Relaxed point defects in Cs2Rb2PdTe2Cl2 (Cmcm)

Each is one defect in a periodic cell, named by the atoms that it adds and removes. Nearby atoms may have rearranged, and its site needn't be the most stable one. Unless it was free, the lattice is the bulk crystal's, which may come from another functional.

One interstitial H atom (Cl16Cs16HPd8Rb16Te16, charge +1), relaxed in r2SCAN+rVV10:
73
Lattice="8.0723 0 8.1051 8.0723 0 -8.1051 2.0181 18.7948 0" pbc="T T T"
Rb 8.073 3.724 -6.083
Cs 10.135 14.564 -6.074
Cs 10.09 18.727 -6.082
Pd 8.057 6.888 -6.044
Rb 10.145 9.94 -6.05
Te 10.085 6.727 -4.318
Te 6.031 6.793 -4.315
Cl 10.089 2.06 -4.052
Cl 8.068 16.716 -4.067
Cl 12.116 16.731 -4.069
Cl 6.05 2.069 -4.049
Te 8.146 12.069 -3.754
Te 12.16 12.051 -3.731
H 5.36 10.877 -3.196
Pd 6.109 11.869 -2.051
Rb 10.107 15.115 -2.051
Cs 4.036 0.105 -2.029
Cs 8.073 0.116 -2.03
Cs 12.113 0.108 -2.029
Cs 4.029 4.26 -2.021
Cs 8.06 4.273 -2.029
Cs 12.105 4.26 -2.026
Rb 8.094 8.736 -2.017
Rb 12.113 8.758 -2.014
Pd 10.151 11.931 -1.999
Pd 14.19 11.924 -2.013
Rb 6.062 15.111 -2.016
Rb 14.123 15.102 -2.032
Rb 3.959 8.665 -1.932
Te 4.1 11.997 -0.25
Te 12.166 12.047 -0.282
Te 8.085 12.092 -0.321
Te 16.217 12.065 -0.285
Cl 2.019 2.052 -0.008
Cl 6.052 2.055 -0.006
Cl 10.09 2.057 -0.004
Cl 14.128 2.051 -0.003
Cl 4.041 16.707 0.005
Cl 8.074 16.715 0.006
Cl 12.114 16.727 0.007
Cl 16.145 16.723 0.015
Te 1.992 6.705 0.326
Te 6.044 6.737 0.307
Te 10.087 6.704 0.296
Te 14.12 6.721 0.311
Rb 14.199 9.946 1.946
Rb 4.037 3.722 2.027
Rb 8.073 3.719 2.025
Rb 12.108 3.729 2.023
Pd 4.026 6.885 2.046
Pd 8.065 6.877 2.034
Pd 12.098 6.896 2.041
Rb 10.08 9.911 1.955
Cs 10.091 14.616 1.961
Cs 14.176 14.578 1.986
Cs 6.056 18.725 2.023
Cs 10.094 18.731 2.029
Cs 14.123 18.725 2.03
Rb 6.096 9.953 2.085
Cs 6.065 14.562 2.063
Te 6.05 6.731 3.774
Te 10.078 6.737 3.773
Cl 12.104 16.65 4.038
Cl 8.084 16.72 4.04
Cl 10.092 2.044 4.056
Cl 6.06 2.056 4.056
Te 12.054 11.993 4.301
Te 8.156 12.078 4.359
Cs 8.076 0.094 6.079
Cs 8.066 4.259 6.078
Rb 8.054 8.759 6.086
Pd 10.152 11.878 6.106
Rb 10.055 15.091 6.107

One interstitial H atom (Cl16Cs16HPd8Rb16Te16, charge -1), loosely relaxed in r2SCAN+rVV10:
73
Lattice="8.0723 0 8.1051 8.0723 0 -8.1051 2.0181 18.7948 0" pbc="T T T"
Rb 8.187 3.785 -6.073
Pd 7.912 6.92 -6.062
Cs 10.094 14.524 -6.102
Cs 10.131 18.748 -6.127
Rb 10.014 9.959 -5.994
Te 5.951 6.779 -4.307
Cl 6.088 2.031 -4.108
Cl 10.176 2.04 -4.118
Te 9.642 6.71 -4.063
Cl 8.107 16.769 -4.093
Cl 12.143 16.752 -4.095
Te 12.093 12.082 -3.774
Te 8.035 12.186 -3.776
Cs 12.027 4.415 -2.151
Cs 8.131 0.094 -2.07
Cs 12.177 0.144 -2.06
Cs 8.058 4.09 -2.06
Cs 4.004 4.385 -2.078
Rb 11.992 8.788 -2.09
Rb 8.005 8.998 -2.057
Rb 6.09 15.124 -2.06
Rb 14.155 15.096 -2.065
Cs 4.078 0.135 -2.047
Pd 14.101 11.938 -2.028
Pd 6.024 11.978 -2.023
Pd 10.061 11.977 -2.044
Rb 10.116 15.113 -2.049
Rb 3.984 8.764 -1.945
Te 3.999 12.06 -0.292
Te 12.076 12.072 -0.303
Te 16.123 12.094 -0.293
Te 8.052 12.152 -0.287
Cl 6.101 2.015 -0.012
Cl 10.151 2.027 -0.019
Cl 2.084 2.097 -0.031
Cl 14.188 2.062 -0.019
Te 6.459 6.661 -0.031
Cl 4.064 16.759 -0.027
Cl 8.104 16.761 -0.016
Cl 12.14 16.753 -0.023
Cl 16.176 16.753 -0.025
Te 10.016 6.738 0.28
Te 13.98 6.781 0.276
Te 1.945 6.776 0.394
H 4.766 7.081 1.213
Rb 4.216 3.974 1.883
Rb 5.991 9.853 1.933
Rb 8.176 3.771 2.013
Rb 12.202 3.797 1.956
Pd 8.036 6.908 2.033
Rb 10.045 9.954 2.028
Rb 14.082 9.975 2.022
Cs 6.047 14.516 1.998
Cs 10.088 14.514 2.019
Cs 14.115 14.526 1.985
Cs 10.12 18.743 2.001
Cs 14.157 18.747 1.999
Cs 6.09 18.789 1.999
Pd 11.991 6.929 2.069
Pd 3.712 7.02 2.461
Te 6.002 6.795 3.79
Te 9.995 6.777 3.836
Cl 6.098 2.102 4.014
Cl 10.155 2.073 4.024
Cl 8.105 16.761 4.022
Cl 12.134 16.753 4.018
Te 8.038 12.07 4.329
Te 12.084 12.064 4.342
Cs 8.126 0.159 6.04
Cs 8.002 4.416 6.133
Rb 7.994 8.807 6.14
Pd 10.058 11.927 6.068
Rb 10.119 15.088 6.057

One interstitial H atom (Cl16Cs16HPd8Rb16Te16, atomic moments summing to 0.7 μB), relaxed in r2SCAN+rVV10:
73
Lattice="8.0723 0 8.1051 8.0723 0 -8.1051 2.0181 18.7948 0" pbc="T T T"
Rb 8.078 3.71 -6.079
Pd 8.065 6.871 -6.066
Rb 10.162 9.956 -6.062
Cs 10.156 14.466 -6.081
Cs 10.09 18.674 -6.081
Te 6.044 6.742 -4.33
Te 10.083 6.714 -4.331
Cl 10.091 2.049 -4.052
Cl 6.055 2.052 -4.05
Cl 8.065 16.71 -4.058
Cl 12.118 16.723 -4.062
Te 8.181 12.034 -3.753
Te 12.186 12.03 -3.729
H 5.325 11.247 -3.208
Cs 4.039 0.067 -2.031
Cs 8.075 0.088 -2.034
Cs 12.116 0.087 -2.031
Cs 4.024 4.272 -2.026
Cs 8.055 4.275 -2.028
Cs 12.105 4.273 -2.033
Rb 4.006 8.795 -2.027
Rb 8.09 8.812 -1.995
Rb 12.106 8.799 -2.013
Pd 10.177 11.909 -1.991
Pd 14.194 11.896 -1.976
Rb 6.04 14.987 -2.027
Rb 10.089 15.069 -2.047
Rb 14.12 15.053 -2.031
Pd 6.235 11.802 -1.946
Te 4.099 11.99 -0.277
Te 12.163 12.038 -0.248
Te 16.198 12.048 -0.219
Te 8.235 12.144 -0.193
Cl 2.019 2.048 -0.006
Cl 6.054 2.056 -0.005
Cl 10.093 2.054 -0.006
Cl 14.13 2.05 -0.003
Cl 4.045 16.704 -0.003
Cl 8.059 16.747 -0.02
Cl 16.142 16.716 0.008
Cl 12.12 16.753 -0.011
Te 2.008 6.713 0.302
Te 6.041 6.743 0.294
Te 10.089 6.667 0.289
Te 14.12 6.732 0.304
Rb 10.032 9.873 1.917
Rb 4.037 3.722 2.025
Rb 8.079 3.72 2.025
Rb 12.115 3.714 2.026
Pd 4.028 6.881 2.036
Pd 8.065 6.867 2.023
Pd 12.1 6.869 2.037
Rb 6.119 10 2.035
Cs 6.083 14.492 2.034
Cs 14.163 14.507 2.031
Cs 10.103 14.652 1.963
Cs 6.049 18.699 2.02
Cs 10.09 18.724 2.024
Cs 14.13 18.7 2.028
Rb 14.158 9.98 2.07
Te 6.05 6.749 3.763
Te 10.076 6.715 3.768
Cl 6.058 2.064 4.055
Cl 10.09 2.051 4.056
Cl 12.116 16.714 4.054
Cl 8.074 16.752 4.05
Te 11.78 12.042 4.153
Te 8.125 12.09 4.366
Cs 8.078 0.085 6.081
Cs 8.06 4.284 6.084
Rb 8.061 8.823 6.098
Pd 10.099 11.887 6.129
Rb 10.067 15.063 6.084
